Relaxed structures from a DFT study of these cases, among others:
- the (102) surface of RhSi (Pnma)
- the (201) surface of RhSi (Pnma)
- the (011) surface of RhSi (Pnma)
- the (100) surface of RhSi (Pnma)
- the (001) surface of RhSi (Pnma)
- the (101) surface of RhSi (Pnma)
- the (111) surface of RhSi (Pnma)
- the (110) surface of RhSi (Pnma)

They can include metastable forms and reference structures, such as a clean host or a free molecule. Learned potentials proposed many of the starting structures, and made any amorphous part.

A slab (10 Rh and 8 Si atoms), relaxed in rev-vdW-DF2 with the first 4 atoms held:
18
Lattice="3.1075 0 0 0 5.5704 0 0 0 27" pbc="T T F"
Si 0.777 4.537 11.464
Rh 2.331 2.799 12.393
Rh 2.331 0.014 13
Si 0.777 1.752 13.928
Rh 2.331 2.931 6.254
Rh 2.331 0.046 6.71
Si 0.777 1.678 7.438
Si 2.331 3.881 8.314
Rh 0.777 0.002 9.209
Rh 0.777 2.772 9.8
Si 2.331 1.038 10.736
Si 2.331 3.823 14.657
Rh 0.777 5.557 15.593
Rh 0.777 2.787 16.184
Si 2.331 1.096 17.079
Si 0.777 4.463 17.955
Rh 2.331 2.832 18.683
Rh 2.331 0.146 19.139

A slab (8 Rh and 8 Si atoms), relaxed in rev-vdW-DF2 with the first 4 atoms held:
16
Lattice="3.1075 0 0 0 5.5704 0 0 0 26" pbc="T T F"
Si 0.777 4.537 10.857
Rh 2.331 2.799 11.785
Rh 2.331 0.014 12.393
Si 0.777 1.752 13.321
Rh 2.33 0.156 6.193
Si 0.776 1.727 6.924
Si 2.331 3.868 7.613
Rh 0.777 5.566 8.646
Rh 0.777 2.776 9.162
Si 2.331 1.04 10.132
Si 2.33 3.826 14.046
Rh 0.776 5.562 15.016
Rh 0.776 2.781 15.532
Si 2.33 1.083 16.565
Si 0.777 4.513 17.254
Rh 2.331 2.942 17.985

A slab (8 Rh and 10 Si atoms), relaxed in rev-vdW-DF2 with the first 4 atoms held:
18
Lattice="3.1075 0 0 0 5.5704 0 0 0 27" pbc="T T F"
Rh 0.777 2.771 11.464
Si 2.331 1.033 12.393
Si 0.777 4.537 13.125
Rh 2.331 2.799 14.053
Si 2.331 0.901 6.075
Si 0.777 4.547 6.794
Rh 2.331 2.788 7.548
Rh 2.331 0.025 8.382
Si 0.777 1.773 9.185
Si 2.331 3.807 9.954
Rh 0.777 5.556 10.872
Rh 2.33 0.014 14.646
Si 0.777 1.763 15.564
Si 2.33 3.797 16.333
Rh 0.776 5.545 17.136
Rh 0.776 2.783 17.97
Si 2.33 1.024 18.723
Si 0.775 4.67 19.443

A slab (8 Rh and 8 Si atoms), relaxed in rev-vdW-DF2 with the first 4 atoms held:
16
Lattice="3.1075 0 0 0 5.5704 0 0 0 26" pbc="T T F"
Rh 0.777 2.771 10.732
Si 2.331 1.033 11.66
Si 0.777 4.537 12.393
Rh 2.331 2.799 13.321
Si 0.777 4.38 6.204
Rh 2.331 2.785 7.007
Rh 2.331 0.027 7.541
Si 0.777 1.731 8.495
Si 2.331 3.832 9.195
Rh 0.777 5.544 10.138
Rh 2.331 0.027 13.915
Si 0.777 1.738 14.858
Si 2.331 3.84 15.558
Rh 0.777 5.543 16.512
Rh 0.777 2.785 17.046
Si 2.331 1.19 17.849

A slab (10 Rh and 12 Si atoms), relaxed in rev-vdW-DF2 with the first 4 atoms held:
22
Lattice="3.1075 0 0 0 6.3928 0 0 0 28" pbc="T T F"
Si 2.331 0.366 12.29
Rh 0.777 1.902 13.336
Rh 2.331 4.491 13.309
Si 0.777 6.027 14.356
Si 0.776 3.608 5.961
Si 2.33 0.347 6.869
Rh 0.776 1.921 7.673
Rh 2.33 4.497 7.68
Si 0.776 5.986 8.838
Si 2.33 2.823 9.475
Rh 0.776 1.29 10.53
Rh 2.33 5.102 10.53
Si 0.777 3.554 11.563
Si 2.331 2.839 15.083
Rh 0.778 1.29 16.115
Rh 2.332 5.103 16.114
Si 0.778 3.57 17.17
Si 2.332 0.407 17.807
Rh 0.778 1.895 18.966
Rh 2.332 4.471 18.973
Si 0.778 6.046 19.777
Si 2.332 2.784 20.685

A slab (10 Rh and 10 Si atoms), relaxed in rev-vdW-DF2 with the first 4 atoms held:
20
Lattice="3.1075 0 0 0 6.3928 0 0 0 27" pbc="T T F"
Si 2.331 0.366 11.57
Rh 0.777 1.902 12.617
Rh 2.331 4.491 12.589
Si 0.777 6.027 13.636
Si 2.33 0.401 6.136
Rh 0.776 1.953 7.049
Rh 2.33 4.59 7.019
Si 0.776 6.016 8.061
Si 2.33 2.837 8.758
Rh 0.776 1.28 9.825
Rh 2.33 5.094 9.819
Si 0.777 3.554 10.839
Si 2.331 2.839 14.367
Rh 0.777 1.3 15.388
Rh 2.331 5.114 15.381
Si 0.777 3.556 16.449
Si 2.331 0.378 17.146
Rh 0.778 1.803 18.187
Rh 2.331 4.441 18.157
Si 0.778 5.992 19.07

A slab (12 Rh and 10 Si atoms), relaxed in rev-vdW-DF2 with the first 4 atoms held:
22
Lattice="3.1075 0 0 0 6.3928 0 0 0 27" pbc="T T F"
Rh 0.777 1.294 11.598
Si 0.777 3.563 12.617
Si 2.331 0.366 13.336
Rh 2.331 4.491 14.356
Rh 2.33 5.047 6.056
Rh 0.776 1.238 6.151
Si 0.776 3.493 6.914
Si 2.33 0.359 7.684
Rh 0.777 1.935 8.83
Rh 2.33 4.513 8.767
Si 0.777 6.034 9.813
Si 2.33 2.838 10.521
Rh 2.331 5.098 11.564
Rh 0.777 1.902 14.39
Si 0.777 6.034 15.433
Si 2.331 2.838 16.14
Rh 2.33 5.131 17.124
Rh 0.777 1.317 17.186
Si 0.777 3.556 18.269
Si 2.33 0.296 19.04
Rh 2.33 4.433 19.802
Rh 0.777 1.851 19.898

A slab (12 Rh and 16 Si atoms), relaxed in rev-vdW-DF2 with the first 6 atoms held:
28
Lattice="3.1075 0 0 0 8.4792 0 0 0 28" pbc="T T F"
Si 0.777 6.649 12.238
Rh 2.331 0.015 12.458
Rh 0.777 4.236 12.479
Rh 0.777 1.949 14.18
Rh 2.331 6.206 14.159
Si 2.331 3.794 14.399
Si 2.331 6.903 6.309
Si 2.331 0.763 6.398
Si 0.777 5.448 7.576
Si 0.777 1.91 8.166
Rh 0.777 7.958 8.171
Rh 2.331 3.712 8.299
Rh 2.331 1.357 9.976
Rh 0.777 5.637 9.972
Si 2.331 7.452 10.181
Si 2.331 3.778 10.686
Si 0.777 1.855 11.775
Si 2.331 0.108 14.863
Si 0.777 6.665 15.952
Si 0.777 2.991 16.457
Rh 0.777 0.607 16.661
Rh 2.331 4.806 16.666
Rh 0.777 6.731 18.339
Si 2.331 0.054 18.471
Rh 2.331 2.485 18.467
Si 2.331 4.995 19.062
Si 0.777 1.2 20.24
Si 0.777 3.54 20.328

A slab (12 Rh and 14 Si atoms), relaxed in rev-vdW-DF2 with the first 6 atoms held:
26
Lattice="3.1075 0 0 0 8.4792 0 0 0 27" pbc="T T F"
Si 0.777 6.649 11.757
Rh 2.331 0.015 11.977
Rh 0.777 4.236 11.998
Rh 0.777 1.949 13.699
Rh 2.331 6.206 13.678
Si 2.331 3.794 13.918
Si 2.331 7.254 6.029
Si 0.777 5.498 7.083
Si 0.777 1.867 7.61
Rh 2.33 3.714 7.776
Rh 0.777 7.974 7.79
Rh 2.331 1.387 9.491
Rh 0.777 5.614 9.497
Si 2.331 7.463 9.7
Si 2.331 3.779 10.177
Si 0.777 1.869 11.287
Si 2.331 0.094 14.388
Si 0.777 6.664 15.498
Si 0.777 2.98 15.976
Rh 0.777 0.577 16.184
Rh 2.33 4.829 16.179
Rh 2.33 2.468 17.886
Rh 0.778 6.728 17.9
Si 2.331 0.097 18.066
Si 2.332 4.944 18.593
Si 0.776 3.188 19.647

A slab (16 Rh and 16 Si atoms), relaxed in rev-vdW-DF2 with the first 8 atoms held:
32
Lattice="3.1075 0 0 0 8.4792 0 0 0 29" pbc="T T F"
Rh 2.331 1.387 12.601
Rh 0.777 5.608 12.622
Si 2.331 7.454 12.842
Si 2.331 3.766 13.323
Si 0.777 1.857 14.399
Si 0.777 6.649 14.881
Rh 2.331 0.015 15.1
Rh 0.777 4.236 15.121
Si 0.776 0.876 6.094
Si 0.776 5.577 6.539
Rh 2.33 7.471 6.67
Rh 0.776 3.166 6.829
Rh 2.33 5.112 8.402
Rh 0.776 0.791 8.469
Si 2.33 2.688 8.579
Si 2.33 7.458 9.095
Si 0.776 5.549 10.215
Si 0.777 1.842 10.692
Rh 2.331 3.687 10.882
Rh 0.777 7.899 10.939
Rh 0.777 1.935 16.84
Rh 2.331 6.203 16.783
Si 2.331 3.78 17.03
Si 2.331 0.073 17.508
Si 0.778 6.643 18.627
Si 0.778 2.934 19.143
Rh 0.778 0.51 19.32
Rh 2.332 4.831 19.253
Rh 2.332 2.456 20.893
Rh 0.778 6.63 21.052
Si 2.332 0.045 21.183
Si 2.331 4.746 21.629

A slab (16 Rh and 14 Si atoms), relaxed in rev-vdW-DF2 with the first 8 atoms held:
30
Lattice="3.1075 0 0 0 8.4792 0 0 0 28" pbc="T T F"
Rh 2.331 1.387 12.12
Rh 0.777 5.608 12.141
Si 2.331 7.454 12.361
Si 2.331 3.766 12.842
Si 0.777 1.857 13.918
Si 0.777 6.649 14.399
Rh 2.331 0.015 14.619
Rh 0.777 4.236 14.64
Si 0.778 5.636 6.096
Rh 2.331 7.376 6.296
Rh 0.777 3.316 6.374
Rh 0.777 0.838 7.94
Si 2.331 2.706 8.036
Rh 2.331 5.144 7.994
Si 2.331 7.524 8.647
Si 0.777 5.576 9.745
Si 0.777 1.836 10.163
Rh 2.331 3.666 10.392
Rh 0.777 7.926 10.474
Rh 2.331 6.176 16.287
Rh 0.777 1.958 16.368
Si 2.331 3.787 16.597
Si 2.33 0.047 17.015
Si 0.777 6.578 18.113
Si 0.777 2.917 18.724
Rh 0.777 0.479 18.766
Rh 2.331 4.785 18.821
Rh 2.331 2.307 20.386
Rh 0.777 6.727 20.465
Si 2.33 8.466 20.664

A slab (16 Rh and 12 Si atoms), relaxed in rev-vdW-DF2 with the first 8 atoms held:
28
Lattice="3.1075 0 0 0 8.4792 0 0 0 28" pbc="T T F"
Rh 2.331 1.387 11.9
Rh 0.777 5.608 11.921
Si 2.331 7.454 12.141
Si 2.331 3.766 12.622
Si 0.777 1.857 13.699
Si 0.777 6.649 14.18
Rh 2.331 0.015 14.399
Rh 0.777 4.236 14.42
Rh 2.332 7.386 6.217
Rh 0.777 3.315 6.286
Rh 0.777 0.87 7.719
Rh 2.331 5.24 7.75
Si 2.331 2.757 7.895
Si 2.331 7.548 8.438
Si 0.777 5.537 9.49
Si 0.777 1.847 9.95
Rh 2.331 3.683 10.193
Rh 0.777 7.93 10.25
Rh 0.777 1.94 16.128
Rh 2.331 6.172 16.071
Si 2.331 3.776 16.371
Si 2.331 0.086 16.83
Si 0.777 6.554 17.883
Si 0.777 2.866 18.426
Rh 0.777 0.383 18.571
Rh 2.33 4.753 18.602
Rh 2.331 2.307 20.035
Rh 0.776 6.716 20.104

A slab (16 Rh and 16 Si atoms), relaxed in rev-vdW-DF2 with the first 6 atoms held:
32
Lattice="3.1075 0 0 0 8.4792 0 0 0 29" pbc="T T F"
Si 0.777 1.829 12.479
Rh 2.331 3.674 12.699
Rh 0.777 7.896 12.72
Rh 2.331 1.387 14.399
Rh 0.777 5.608 14.42
Si 2.331 7.454 14.64
Rh 2.331 0.328 6.097
Rh 0.777 4.542 6.118
Si 2.331 6.383 6.202
Si 2.331 2.69 6.64
Si 0.777 0.739 7.784
Si 0.777 5.516 8.286
Rh 0.777 3.093 8.542
Rh 2.331 7.349 8.51
Rh 0.777 0.788 10.219
Rh 2.331 5.058 10.208
Si 2.331 2.639 10.434
Si 2.331 7.434 10.927
Si 0.777 5.518 12.002
Si 2.33 3.764 15.117
Si 0.777 1.848 16.192
Si 0.777 6.643 16.685
Rh 2.33 0.015 16.9
Rh 0.777 4.224 16.911
Rh 0.777 1.933 18.609
Rh 2.33 6.189 18.576
Si 2.33 3.766 18.833
Si 2.33 0.064 19.335
Si 0.776 6.592 20.478
Si 0.776 2.899 20.917
Rh 0.776 0.475 21.022
Rh 2.33 4.739 21.001

A slab (18 Rh and 18 Si atoms), relaxed in rev-vdW-DF2 with the first 4 atoms held:
36
Lattice="5.5704 0 0 0 6.3928 0 0 0 26" pbc="T T F"
Si 3.818 0.366 12.215
Si 1.033 2.83 12.215
Rh 2.799 4.491 12.215
Rh 0.014 5.098 12.215
Si 3.846 0.244 6.079
Si 1.061 2.951 6.079
Rh 2.864 4.515 6.152
Rh 0.079 5.073 6.152
Rh 5.55 1.318 7.486
Rh 2.764 1.877 7.486
Si 4.521 3.568 7.531
Si 1.736 6.02 7.53
Si 3.826 0.372 9.1
Si 1.041 2.824 9.099
Rh 2.81 4.48 9.135
Rh 0.025 5.108 9.136
Rh 5.555 1.299 10.658
Rh 2.77 1.897 10.658
Si 4.537 3.558 10.656
Si 1.752 6.031 10.656
Rh 5.555 1.299 13.772
Rh 2.77 1.896 13.772
Si 4.537 3.558 13.774
Si 1.752 6.03 13.774
Si 3.826 0.372 15.331
Si 1.04 2.823 15.331
Rh 2.809 4.48 15.295
Rh 0.024 5.108 15.295
Rh 5.549 1.318 16.945
Rh 2.764 1.877 16.944
Si 4.52 3.568 16.9
Si 1.735 6.02 16.9
Rh 2.863 4.515 18.279
Rh 0.078 5.073 18.279
Si 3.845 0.244 18.351
Si 1.06 2.951 18.351

A slab (24 Rh and 20 Si atoms), relaxed in rev-vdW-DF2 with the first 8 atoms held:
44
Lattice="5.5704 0 0 0 7.108 0 0 0 28" pbc="T T F"
Rh 2.799 2.074 11.855
Rh 5.556 5.628 11.855
Si 1.033 0.58 12.581
Si 1.752 4.134 12.581
Si 4.537 1.918 13.658
Si 3.818 5.472 13.658
Rh 2.771 0.424 14.384
Rh 0.014 3.978 14.384
Rh 2.778 3.288 6.193
Rh 0.006 6.843 6.193
Rh 5.493 3.025 6.483
Rh 2.862 6.58 6.483
Si 1.604 1.388 6.825
Si 1.18 4.942 6.823
Si 3.809 2.719 8.127
Si 4.546 6.274 8.127
Rh 0.044 1.265 8.804
Rh 2.74 4.818 8.803
Rh 2.822 0.718 9.081
Rh 5.533 4.272 9.08
Si 1.736 2.77 9.786
Si 1.049 6.324 9.786
Si 4.531 0.561 10.862
Si 3.825 4.115 10.861
Rh 0.014 2.616 11.597
Rh 2.771 6.17 11.597
Rh 2.799 3.436 14.641
Rh 5.557 6.99 14.641
Si 1.039 1.938 15.378
Si 1.746 5.491 15.379
Si 4.521 3.283 16.453
Si 3.835 6.837 16.454
Rh 2.748 1.782 17.159
Rh 0.036 5.336 17.159
Rh 5.526 1.235 17.437
Rh 2.829 4.789 17.439
Si 1.023 3.333 18.113
Si 1.76 6.888 18.112
Si 3.965 1.112 19.416
Si 4.392 4.665 19.417
Rh 2.709 3.029 19.755
Rh 0.077 6.583 19.756
Rh 5.565 2.764 20.049
Rh 2.792 6.318 20.046

A slab (20 Rh and 20 Si atoms), relaxed in rev-vdW-DF2 with the first 8 atoms held:
40
Lattice="5.5704 0 0 0 7.108 0 0 0 27" pbc="T T F"
Rh 2.799 2.074 11.589
Rh 5.556 5.628 11.589
Si 1.033 0.58 12.316
Si 1.752 4.134 12.316
Si 4.537 1.918 13.393
Si 3.818 5.472 13.393
Rh 2.771 0.424 14.119
Rh 0.014 3.978 14.119
Rh 0.009 2.796 6.215
Rh 2.777 6.35 6.215
Si 1.434 1.035 6.636
Si 1.352 4.589 6.636
Si 3.826 2.746 7.803
Si 4.529 6.3 7.804
Rh 0.001 1.234 8.564
Rh 2.784 4.788 8.564
Rh 2.784 0.736 8.696
Rh 0.001 4.29 8.695
Si 1.742 2.756 9.515
Si 1.043 6.309 9.515
Si 4.521 0.553 10.608
Si 3.835 4.107 10.608
Rh 0.011 2.622 11.312
Rh 2.774 6.176 11.312
Rh 2.797 3.43 14.397
Rh 5.559 6.984 14.397
Si 1.049 1.945 15.1
Si 1.736 5.5 15.1
Si 4.527 3.297 16.193
Si 3.828 6.851 16.193
Rh 2.786 1.762 17.012
Rh 5.569 5.316 17.013
Rh 5.569 1.264 17.144
Rh 2.786 4.818 17.144
Si 1.041 3.306 17.905
Si 1.744 6.86 17.905
Si 4.136 1.463 19.072
Si 4.218 5.017 19.072
Rh 2.793 3.256 19.493
Rh 5.562 6.81 19.493

A slab (16 Rh and 20 Si atoms), relaxed in rev-vdW-DF2 with the first 8 atoms held:
36
Lattice="5.5704 0 0 0 7.108 0 0 0 26" pbc="T T F"
Rh 2.799 2.074 10.864
Rh 5.556 5.628 10.864
Si 1.033 0.58 11.589
Si 1.752 4.134 11.589
Si 4.537 1.918 12.667
Si 3.818 5.472 12.667
Rh 2.771 0.424 13.393
Rh 0.014 3.978 13.393
Si 1.499 2.53 6.246
Si 1.286 6.084 6.246
Si 3.797 2.396 7.072
Si 4.558 5.95 7.072
Rh 0.053 0.962 7.563
Rh 2.732 4.515 7.563
Rh 2.806 0.332 7.812
Rh 5.55 3.886 7.812
Si 1.698 2.395 8.818
Si 1.087 5.949 8.818
Si 4.527 0.534 9.777
Si 3.829 4.088 9.777
Rh 0 2.6 10.578
Rh 2.785 6.154 10.578
Rh 2.785 3.453 13.678
Rh 0 7.007 13.678
Si 1.044 1.965 14.479
Si 1.742 5.519 14.479
Si 3.872 0.101 15.438
Si 4.483 3.655 15.438
Rh 2.764 2.165 16.443
Rh 0.021 5.719 16.443
Rh 5.517 1.535 16.694
Rh 2.839 5.089 16.694
Si 1.773 0.101 17.183
Si 1.013 3.654 17.183
Si 4.285 3.525 18.01
Si 4.071 7.079 18.01

A slab (20 Rh and 20 Si atoms), relaxed in rev-vdW-DF2 with the first 8 atoms held:
40
Lattice="5.5704 0 0 0 7.108 0 0 0 26" pbc="T T F"
Si 4.537 0.559 11.589
Si 3.818 4.114 11.589
Rh 0.014 2.62 12.316
Rh 2.771 6.174 12.316
Rh 2.799 2.074 12.581
Rh 5.556 5.628 12.581
Si 1.033 0.58 13.307
Si 1.752 4.134 13.307
Si 3.813 1.263 6.258
Si 4.543 4.817 6.258
Rh 2.764 3.326 6.772
Rh 0.021 6.88 6.772
Rh 5.494 2.773 7.017
Rh 2.861 6.327 7.017
Si 1.696 1.283 7.633
Si 1.089 4.837 7.633
Si 3.821 2.773 8.806
Si 4.535 6.327 8.807
Rh 0.017 1.28 9.572
Rh 2.768 4.834 9.572
Rh 2.8 0.745 9.785
Rh 5.556 4.299 9.785
Si 1.744 2.793 10.502
Si 1.041 6.347 10.503
Si 4.53 1.901 14.394
Si 3.826 5.455 14.394
Rh 2.77 0.395 15.112
Rh 0.015 3.948 15.112
Rh 2.802 3.414 15.325
Rh 5.553 6.967 15.325
Si 1.035 1.921 16.09
Si 1.75 5.475 16.09
Si 4.481 3.41 17.263
Si 3.875 6.964 17.263
Rh 2.709 1.92 17.879
Rh 0.076 5.474 17.879
Rh 5.549 1.367 18.124
Rh 2.806 4.921 18.125
Si 1.028 3.431 18.638
Si 1.757 6.985 18.638

A slab (18 Rh and 20 Si atoms), relaxed in rev-vdW-DF2 with the first 8 atoms held:
38
Lattice="3.1075 0 0 0 12.8446 0 0 0 26" pbc="T T F"
Rh 0.777 12.777 10.983
Si 0.777 2.291 11.545
Rh 0.777 10.059 11.843
Si 2.331 8.09 11.903
Si 0.777 5.933 12.296
Rh 2.331 3.963 12.356
Si 2.331 11.732 12.654
Rh 2.331 1.246 13.215
Si 2.333 4.912 6.336
Si 0.775 12.063 6.276
Rh 0.778 6.84 6.417
Si 0.773 2.846 6.755
Rh 2.328 0.902 6.857
Si 2.332 8.54 7.025
Rh 2.33 10.861 7.604
Rh 0.778 4.759 8.301
Si 0.777 7.15 8.768
Si 2.33 0.111 9.126
Rh 0.777 2.048 9.087
Si 0.777 10.769 9.522
Rh 2.331 8.818 9.585
Si 2.331 3.733 9.9
Rh 2.331 6.098 10.453
Rh 0.777 7.925 13.745
Si 0.777 10.29 14.299
Rh 0.777 5.205 14.614
Si 2.331 3.254 14.677
Si 0.777 1.067 15.072
Rh 2.331 11.975 15.111
Si 2.331 6.873 15.43
Rh 2.331 9.264 15.897
Rh 0.777 3.161 16.595
Si 0.777 5.483 17.173
Rh 0.777 0.276 17.341
Si 2.331 11.176 17.443
Rh 2.331 7.183 17.781
Si 2.331 1.96 17.922
Si 0.777 9.111 17.863

A slab (22 Rh and 22 Si atoms), relaxed in rev-vdW-DF2 with the first 8 atoms held:
44
Lattice="3.1075 0 0 0 12.8446 0 0 0 28" pbc="T T F"
Si 0.777 10.765 11.998
Rh 2.331 8.795 12.058
Si 2.331 3.719 12.356
Rh 2.331 6.077 12.917
Rh 0.777 12.777 13.458
Si 0.777 2.291 14.019
Rh 0.777 10.059 14.317
Si 2.331 8.09 14.377
Si 2.328 9.815 6.059
Rh 0.774 11.746 6.137
Si 0.787 7.541 6.459
Rh 2.338 5.768 6.61
Si 2.328 0.612 6.816
Rh 2.33 2.988 7.407
Rh 0.775 9.568 7.929
Si 0.776 11.964 8.492
Si 2.331 4.972 8.809
Rh 0.778 6.908 8.808
Si 0.776 2.754 9.163
Rh 2.33 0.795 9.301
Si 2.331 8.558 9.608
Rh 2.33 10.911 10.151
Rh 0.777 4.754 10.664
Si 0.777 7.115 11.257
Rh 0.777 2.05 11.536
Si 2.331 0.088 11.609
Rh 2.331 3.96 14.839
Si 0.777 5.921 14.766
Si 2.331 11.739 15.118
Rh 2.331 1.255 15.711
Rh 0.777 7.943 16.224
Si 0.777 10.296 16.767
Rh 0.777 5.215 17.074
Si 2.331 3.256 17.212
Si 0.777 1.038 17.566
Rh 2.33 11.947 17.567
Si 2.331 6.89 17.883
Rh 2.331 9.286 18.446
Rh 0.777 3.022 18.968
Si 0.778 5.397 19.559
Rh 0.775 0.241 19.765
Si 2.328 11.313 19.916
Rh 2.331 7.108 20.238
Si 0.778 9.04 20.316

A slab (20 Rh and 20 Si atoms), relaxed in rev-vdW-DF2 with the first 8 atoms held:
40
Lattice="3.1075 0 0 0 12.8446 0 0 0 27" pbc="T T F"
Si 0.777 10.765 11.545
Rh 2.331 8.795 11.605
Si 2.331 3.719 11.903
Rh 2.331 6.077 12.464
Rh 0.777 12.777 13.005
Si 0.777 2.291 13.566
Si 2.331 8.09 13.924
Rh 0.777 10.059 13.864
Rh 2.33 5.836 6.17
Si 0.776 7.61 6.157
Si 2.339 0.661 6.427
Rh 2.331 3.025 6.976
Rh 0.777 9.563 7.569
Si 0.777 11.966 7.881
Si 2.331 4.966 8.368
Rh 0.777 6.863 8.412
Si 0.777 2.754 8.727
Rh 2.33 0.81 8.861
Si 2.331 8.61 9.121
Rh 2.331 10.954 9.697
Rh 0.777 4.732 10.243
Si 0.777 7.12 10.812
Rh 0.777 2.038 11.092
Si 2.331 0.083 11.16
Si 0.777 5.926 14.309
Rh 2.331 3.972 14.377
Si 2.331 11.735 14.657
Rh 2.331 1.278 15.226
Rh 0.777 7.9 15.771
Si 0.777 10.244 16.348
Rh 0.777 5.2 16.608
Si 2.331 3.256 16.742
Si 0.777 1.044 17.101
Rh 2.331 11.991 17.056
Si 2.331 6.888 17.588
Rh 2.33 9.291 17.9
Rh 0.777 2.985 18.493
Si 0.776 5.349 19.042
Rh 0.777 0.174 19.299
Si 2.331 11.245 19.312

A slab (18 Rh and 18 Si atoms), relaxed in rev-vdW-DF2 with the first 8 atoms held:
36
Lattice="3.1075 0 0 0 12.8446 0 0 0 26" pbc="T T F"
Rh 2.331 8.795 11.247
Si 0.777 10.765 11.187
Si 2.331 3.719 11.545
Rh 2.331 6.077 12.106
Rh 0.777 12.777 12.647
Si 0.777 2.291 13.208
Rh 0.777 10.059 13.506
Si 2.331 8.09 13.566
Si 2.342 0.636 6.104
Rh 2.33 2.992 6.683
Rh 0.778 9.686 7.275
Si 0.778 12.004 7.58
Si 2.331 4.997 8.011
Rh 0.776 6.872 8.032
Si 0.777 2.79 8.418
Rh 2.331 0.832 8.535
Si 2.331 8.658 8.688
Rh 2.331 10.976 9.377
Rh 0.777 4.747 9.916
Si 0.777 7.121 10.418
Rh 0.777 2.041 10.745
Si 2.331 0.078 10.82
Si 0.777 5.931 13.933
Rh 2.331 3.969 14.008
Si 2.331 11.733 14.334
Rh 2.331 1.263 14.837
Rh 0.777 7.878 15.375
Si 0.777 10.196 16.063
Rh 0.777 5.177 16.218
Si 2.331 3.219 16.335
Si 0.777 1.012 16.742
Rh 2.331 11.982 16.722
Si 2.33 6.85 17.174
Rh 2.33 9.168 17.476
Rh 0.777 3.018 18.069
Si 0.763 5.374 18.648

A slab (22 Rh and 20 Si atoms), relaxed in rev-vdW-DF2 with the first 8 atoms held:
42
Lattice="3.1075 0 0 0 12.8446 0 0 0 28" pbc="T T F"
Rh 0.777 4.764 12.085
Si 0.777 7.123 12.647
Rh 0.777 2.046 12.945
Si 2.331 0.076 13.005
Si 0.777 10.765 13.398
Rh 2.331 8.795 13.458
Si 2.331 3.719 13.756
Rh 2.331 6.077 14.317
Rh 2.331 8.004 6.21
Rh 0.777 1.677 6.728
Si 0.777 3.944 7.17
Si 2.331 9.875 7.479
Rh 0.777 11.709 7.455
Rh 2.331 5.617 7.902
Si 0.777 7.575 7.866
Si 2.331 0.616 8.129
Rh 2.331 2.936 8.832
Rh 0.777 9.571 9.364
Si 0.777 11.946 9.853
Si 2.331 4.925 10.224
Rh 0.777 6.863 10.178
Rh 2.331 0.769 10.649
Si 0.777 2.761 10.646
Si 2.331 8.549 10.992
Rh 2.331 10.914 11.554
Rh 0.777 12.772 14.849
Si 0.777 2.293 15.41
Si 2.331 8.08 15.757
Rh 0.777 10.072 15.754
Rh 2.331 3.978 16.225
Si 0.777 5.916 16.179
Si 2.331 11.74 16.549
Rh 2.331 1.27 17.039
Rh 0.777 7.905 17.571
Si 0.777 10.225 18.273
Si 2.33 3.266 18.537
Rh 0.777 5.224 18.5
Si 0.777 0.966 18.924
Rh 2.331 11.977 18.948
Si 2.331 6.898 19.233
Rh 2.331 9.164 19.675
Rh 0.777 2.837 20.193

A slab (20 Rh and 20 Si atoms), relaxed in rev-vdW-DF2 with the first 8 atoms held:
40
Lattice="3.1075 0 0 0 12.8446 0 0 0 27" pbc="T T F"
Rh 0.777 4.764 11.545
Si 0.777 7.123 12.106
Rh 0.777 2.046 12.404
Si 2.331 0.076 12.464
Rh 2.331 8.795 12.917
Si 0.777 10.765 12.857
Si 2.331 3.719 13.215
Rh 2.331 6.077 13.776
Rh 0.777 1.685 6.198
Si 0.776 3.969 6.665
Si 2.332 9.781 6.912
Rh 0.778 11.677 6.935
Si 0.774 7.614 7.314
Rh 2.329 5.7 7.366
Si 2.331 0.596 7.577
Rh 2.33 2.948 8.278
Rh 0.778 9.562 8.824
Si 0.777 11.944 9.31
Rh 0.777 6.873 9.641
Si 2.331 4.94 9.672
Rh 2.331 0.775 10.109
Si 0.777 2.769 10.102
Si 2.331 8.555 10.457
Rh 2.331 10.914 11.01
Rh 0.777 12.772 14.311
Si 0.777 2.286 14.864
Si 2.331 8.072 15.22
Rh 0.777 10.066 15.212
Si 0.777 5.901 15.649
Rh 2.331 3.968 15.68
Si 2.331 11.742 16.011
Rh 2.33 1.279 16.498
Rh 0.777 7.893 17.043
Si 0.777 10.245 17.744
Si 2.331 3.228 18.007
Rh 0.777 5.142 17.956
Si 0.777 1.06 18.409
Rh 2.33 12.009 18.386
Si 2.331 6.872 18.656
Rh 2.331 9.156 19.123

A slab (20 Rh and 18 Si atoms), relaxed in rev-vdW-DF2 with the first 8 atoms held:
38
Lattice="6.3785 0 0 0 6.3928 0 0 0 26" pbc="T T F"
Si 6.228 6.027 10.931
Rh 0.74 1.902 11.428
Rh 3.953 5.098 11.441
Si 4.843 2.83 11.938
Si 2.282 3.563 12.288
Rh 3.172 1.294 12.784
Rh 0.007 4.491 12.798
Si 0.897 0.366 13.294
Rh 3.545 2.027 6.241
Rh 0.471 5.016 6.24
Si 1.391 2.907 6.568
Si 5.171 3.557 6.817
Rh 6.124 1.367 7.435
Rh 3.014 4.492 7.509
Si 3.917 0.335 7.778
Si 1.315 6.047 8.196
Rh 2.199 1.88 8.749
Rh 5.448 5.115 8.781
Si 6.328 2.835 9.248
Si 3.758 3.544 9.58
Rh 4.645 1.293 10.1
Rh 1.509 4.492 10.109
Si 2.409 0.354 10.584
Si 4.716 6.039 13.642
Rh 5.616 1.9 14.116
Rh 2.48 5.1 14.125
Si 3.367 2.849 14.646
Si 0.797 3.558 14.977
Rh 1.677 1.278 15.444
Rh 4.927 4.513 15.476
Si 5.811 0.345 16.03
Si 3.208 6.057 16.447
Rh 4.112 1.901 16.716
Rh 1.001 5.025 16.79
Si 1.955 2.835 17.409
Si 5.734 3.485 17.658
Rh 0.276 1.377 17.985
Rh 3.58 4.366 17.984
